Relaxed structures: P21/m V2O5(001) on Pmmn CrSBr(001)

3 cells of V2O5(001) on 4 of CrSBr(001), with [010] along [100]; the film is strained by +1.3% and −0.7% in the plane and +0.6% along its normal. The learned potential PET-MAD placed the film on the substrate, for up to three pairs of terminations. DFT then relaxed up to 6 Å on each side of the interface, with the rest of the substrate held and the rest of the film rigid, and the same atoms of each slab alone.

The interface (24 Br, 24 Cr, 90 O, 24 S and 36 V atoms), relaxed in r2SCAN+rVV10:
198
Lattice="3.5253 0 0 0 18.9838 0 0 0 60.48" pbc="T T F"
Br 0 2.373 7.805
Br 0 7.119 7.805
Br 0 11.865 7.805
Br 0 16.611 7.805
Cr 1.763 2.373 9.583
Cr 1.763 7.119 9.583
Cr 1.763 11.865 9.583
Cr 1.763 16.611 9.583
S 1.763 0 9.987
S 1.763 4.746 9.987
S 1.763 9.492 9.987
S 1.763 14.238 9.987
S 0 2.373 11.195
S 0 7.119 11.195
S 0 11.865 11.195
S 0 16.611 11.195
Cr 0 0 11.599
Cr 0 4.746 11.599
Cr 0 9.492 11.599
Cr 0 14.238 11.599
Br 1.763 0 13.377
Br 1.763 4.746 13.377
Br 1.763 9.492 13.377
Br 1.763 14.238 13.377
Br 0 2.373 15.779
Br 0 7.119 15.779
Br 0 11.865 15.779
Br 0 16.611 15.779
Cr 1.763 2.373 17.556
Cr 1.763 7.119 17.556
Cr 1.763 11.865 17.556
Cr 1.763 16.611 17.556
S 1.763 0 17.961
S 1.763 4.746 17.961
S 1.763 9.492 17.961
S 1.763 14.238 17.961
S 0 2.373 19.169
S 0 7.119 19.169
S 0 11.865 19.169
S 0 16.611 19.169
Cr 0 0 19.573
Cr 0 4.746 19.573
Cr 0 9.492 19.573
Cr 0 14.238 19.573
Br 1.763 0 21.35
Br 1.763 4.746 21.35
Br 1.763 9.492 21.35
Br 1.763 14.238 21.35
Br 0 2.373 23.753
Br 0 7.119 23.753
Br 0 11.865 23.753
Br 0 16.611 23.753
Cr 1.763 2.373 25.54
Cr 1.763 7.115 25.533
Cr 1.763 11.865 25.522
Cr 1.763 16.614 25.535
S 1.763 9.49 25.918
S 1.763 14.24 25.925
S 1.762 0.001 25.957
S 1.763 4.745 25.958
S 0 7.121 27.143
S 0 11.865 27.123
S 0 16.608 27.146
S 0 2.374 27.153
Cr 0.001 9.499 27.531
Cr 0 14.229 27.538
Cr 0 -0.001 27.575
Cr 0 4.749 27.577
Br 1.764 9.528 29.287
Br 1.764 14.199 29.3
Br 1.763 -0.001 29.36
Br 1.763 4.751 29.36
O 0.021 2.389 31.588
O 0.014 8.711 31.656
O 0.015 15.125 31.674
O 0.023 0.137 32.965
O 0.022 6.463 32.997
O 0.022 12.82 32.99
V 0.022 1.981 33.095
V 0.019 8.299 33.161
V 0.019 14.659 33.164
O 1.785 2.036 33.714
O 0.023 3.93 33.824
O 1.783 8.362 33.772
O 0.022 10.277 33.843
O 1.783 14.706 33.776
O 0.022 16.608 33.877
V 0.023 5.445 34.405
V 0.022 11.802 34.401
V 0.023 18.143 34.401
O 1.785 5.767 34.869
O 1.785 12.118 34.87
O 1.786 18.461 34.866
O 0.023 1.341 35.321
O 0.022 7.668 35.357
O 0.021 14.005 35.358
V 1.786 1.664 35.806
V 1.784 7.997 35.835
V 1.784 14.332 35.837
O 1.786 3.192 36.36
O 1.785 9.523 36.389
O 1.785 15.86 36.391
O 0.023 5.081 36.478
O 0.022 11.422 36.479
O 0.023 17.76 36.483
V 1.785 5.127 37.098
V 1.785 11.463 37.1
V 1.786 17.794 37.101
O 1.786 0.656 37.209
O 1.785 6.966 37.222
O 1.785 13.304 37.226
O 0.025 2.32 38.607
O 1.785 4.777 38.62
O 0.025 8.648 38.607
O 1.785 11.105 38.62
O 0.025 14.976 38.607
O 1.785 17.433 38.62
O 0.023 0.177 40.035
O 0.023 6.505 40.035
O 0.023 12.833 40.035
V 0.023 1.991 40.147
V 0.023 8.319 40.147
V 0.023 14.647 40.147
O 1.786 2.077 40.777
O 0.024 3.986 40.796
O 1.786 8.405 40.777
O 0.024 10.314 40.796
O 1.786 14.733 40.777
O 0.024 16.642 40.796
V 0.021 5.458 41.44
V 0.021 11.786 41.44
V 0.021 18.114 41.44
O 1.786 5.754 41.904
O 1.786 12.082 41.904
O 1.786 18.41 41.904
O 0.022 1.375 42.357
O 0.022 7.702 42.357
O 0.022 14.03 42.357
V 1.786 1.674 42.825
V 1.786 8.002 42.825
V 1.786 14.33 42.825
O 1.785 3.145 43.471
O 0.023 5.056 43.489
O 1.785 9.473 43.471
O 0.023 11.384 43.489
O 1.785 15.801 43.471
O 0.023 17.712 43.489
V 1.785 5.144 44.119
V 1.785 11.472 44.119
V 1.785 17.8 44.119
O 1.786 0.63 44.233
O 1.786 6.958 44.233
O 1.786 13.286 44.233
O 0.025 2.358 45.647
O 0.025 8.686 45.647
O 0.025 15.013 45.647
O 1.785 4.814 45.66
O 1.785 11.142 45.66
O 1.785 17.47 45.66
O 0.023 0.215 47.074
O 0.023 6.543 47.074
O 0.023 12.871 47.074
V 0.022 2.028 47.176
V 0.022 8.356 47.176
V 0.022 14.684 47.176
O 1.783 2.102 47.801
O 1.783 8.43 47.801
O 1.783 14.758 47.801
O 0.019 3.99 47.901
O 0.019 10.318 47.901
O 0.019 16.646 47.901
V 0.017 5.503 48.471
V 0.017 11.831 48.471
V 0.017 18.159 48.471
O 1.782 5.831 48.918
O 1.782 12.159 48.918
O 1.782 18.486 48.918
O 0.019 1.419 49.426
O 0.019 7.746 49.426
O 0.019 14.074 49.426
V 1.779 1.738 49.885
V 1.779 8.066 49.885
V 1.779 14.393 49.885
O 1.78 3.251 50.458
O 0.022 5.148 50.532
O 1.78 9.579 50.458
O 0.022 11.476 50.532
O 1.78 15.907 50.458
O 0.022 17.804 50.532
V 1.789 5.213 51.164
V 1.789 11.54 51.164
V 1.789 17.869 51.164
O 1.784 0.717 51.292
O 1.784 7.045 51.292
O 1.784 13.373 51.292
O 1.794 4.81 52.667
O 1.794 11.138 52.667
O 1.794 17.466 52.667

The strained slab of P21/m V2O5(001) alone (90 O and 36 V atoms), relaxed in r2SCAN+rVV10:
126
Lattice="3.5253 0 0 0 18.9838 0 0 0 34.56" pbc="T T F"
O 0.027 2.424 6.763
O 0.027 8.752 6.763
O 0.027 15.08 6.762
O 0.027 0.166 8.127
O 0.026 6.494 8.127
O 0.027 12.822 8.127
V 0.027 2.018 8.265
V 0.027 8.346 8.265
V 0.027 14.674 8.265
O 1.789 2.061 8.884
O 1.789 8.389 8.884
O 1.789 14.717 8.884
O 0.026 3.963 8.979
O 0.026 10.291 8.979
O 0.026 16.619 8.979
V 0.027 5.492 9.534
V 0.027 11.819 9.534
V 0.027 18.147 9.534
O 1.79 5.805 10.012
O 1.79 12.133 10.012
O 1.79 18.461 10.012
O 0.027 1.358 10.484
O 0.026 7.686 10.484
O 0.027 14.014 10.484
V 1.789 1.685 10.961
V 1.789 8.013 10.961
V 1.789 14.341 10.961
O 1.789 3.212 11.516
O 1.789 9.54 11.516
O 1.789 15.868 11.516
O 0.027 5.106 11.622
O 0.027 11.434 11.622
O 0.027 17.762 11.622
V 1.79 5.152 12.238
V 1.79 11.48 12.238
V 1.79 17.808 12.238
O 1.79 0.667 12.358
O 1.79 6.995 12.358
O 1.79 13.323 12.358
O 0.03 2.35 13.749
O 0.03 8.678 13.749
O 0.03 15.006 13.749
O 1.79 4.807 13.761
O 1.79 11.135 13.761
O 1.79 17.463 13.761
O 0.029 0.207 15.176
O 0.029 6.535 15.176
O 0.029 12.863 15.176
V 0.029 2.022 15.289
V 0.029 8.35 15.289
V 0.029 14.678 15.289
O 1.792 2.107 15.919
O 0.029 4.016 15.938
O 1.792 8.435 15.919
O 0.029 10.344 15.938
O 1.792 14.763 15.919
O 0.029 16.672 15.938
V 0.027 5.489 16.582
V 0.027 11.817 16.582
V 0.027 18.145 16.582
O 1.791 5.785 17.046
O 1.791 12.113 17.046
O 1.791 18.441 17.046
O 0.028 1.405 17.499
O 0.028 7.733 17.499
O 0.028 14.061 17.499
V 1.791 1.705 17.967
V 1.791 8.033 17.967
V 1.791 14.361 17.967
O 1.791 3.175 18.613
O 0.029 5.087 18.63
O 1.791 9.503 18.613
O 0.029 11.415 18.63
O 1.791 15.831 18.613
O 0.029 17.742 18.63
V 1.791 5.175 19.261
V 1.791 11.503 19.261
V 1.791 17.831 19.261
O 1.791 0.661 19.374
O 1.791 6.989 19.374
O 1.791 13.317 19.374
O 0.03 2.388 20.788
O 1.79 4.845 20.801
O 0.03 8.716 20.788
O 1.79 11.173 20.801
O 0.03 15.044 20.788
O 1.79 17.5 20.801
O 0.029 0.245 22.216
O 0.029 6.573 22.216
O 0.029 12.901 22.216
V 0.027 2.059 22.318
V 0.027 8.387 22.318
V 0.027 14.715 22.318
O 1.788 2.132 22.942
O 1.788 8.46 22.942
O 1.788 14.788 22.942
O 0.024 4.021 23.042
O 0.024 10.349 23.042
O 0.024 16.677 23.042
V 0.022 5.534 23.613
V 0.022 11.861 23.613
V 0.022 18.189 23.613
O 1.788 5.861 24.06
O 1.788 12.189 24.06
O 1.788 18.517 24.06
O 0.024 1.449 24.568
O 0.024 7.777 24.568
O 0.024 14.105 24.568
V 1.784 1.768 25.027
V 1.784 8.096 25.027
V 1.784 14.424 25.027
O 1.786 3.281 25.599
O 1.786 9.609 25.599
O 1.786 15.937 25.599
O 0.028 5.178 25.674
O 0.028 11.506 25.674
O 0.028 17.834 25.674
V 1.795 5.243 26.306
V 1.795 11.571 26.306
V 1.795 17.899 26.306
O 1.789 0.747 26.433
O 1.789 7.075 26.433
O 1.789 13.403 26.433
O 1.8 4.84 27.808
O 1.8 11.168 27.808
O 1.8 17.496 27.808
